Trigonal CaNiAl4Ge2 from first principles

This crystal was modelled from CaAuAl4Ge2 (R-3m; itself a constructed crystal) by replacing Au by Ni.

Structure relaxed by r2SCAN in the program VASP. Relaxed separately: PBEsol (Quantum ESPRESSO) and the machine-learned potential PET-OMat-S.

Computing times, on virtual CPUs of a shared Intel Xeon server
Method | k-points | One run
r2SCAN (VASP) | 11×11×11 | not given
PBEsol (Quantum ESPRESSO) | 11×11×11 | 4.1 min on 8 CPUs
PET-OMat-S | n/a | under 1 s on 1 CPU
One run is the wall time to compute the 8-atom cell from scratch, at fixed geometry with those k-points, plus any analysis of its bands, orbitals and charges, which differs between methods.

The properties listed below are for a state with no moment on Ni. The density of states is a broadened average over interpolated bands, and can be 20% or more from the value at the Fermi level itself.

The crystal is trigonal, R-3m (No. 166, hexagonal axes), with a = 4.081 Å, c = 31.431 Å. Its sites are Al 6c (0, 0, 0.1903), 6c (0, 0, 0.4234); Ca 3a (0, 0, 0); Ge 6c (0, 0, 0.2731); Ni 3b (0, 0, 1/2).

Formation energy (eV/atom): r2SCAN gives −0.473, PBEsol gives −0.424, PET-OMat-S gives −0.414
Volume per atom (Å³): r2SCAN gives 18.89, PBEsol gives 18.64, PET-OMat-S gives 19.29
Bulk modulus (GPa): PET-OMat-S gives 67
Density of states at E_F (states/eV per atom): r2SCAN gives 0.36, PBEsol gives 0.37

It has no band gap in r2SCAN.

At 0 K, PET-OMat-S finds no imaginary vibration in a supercell of 32 atoms.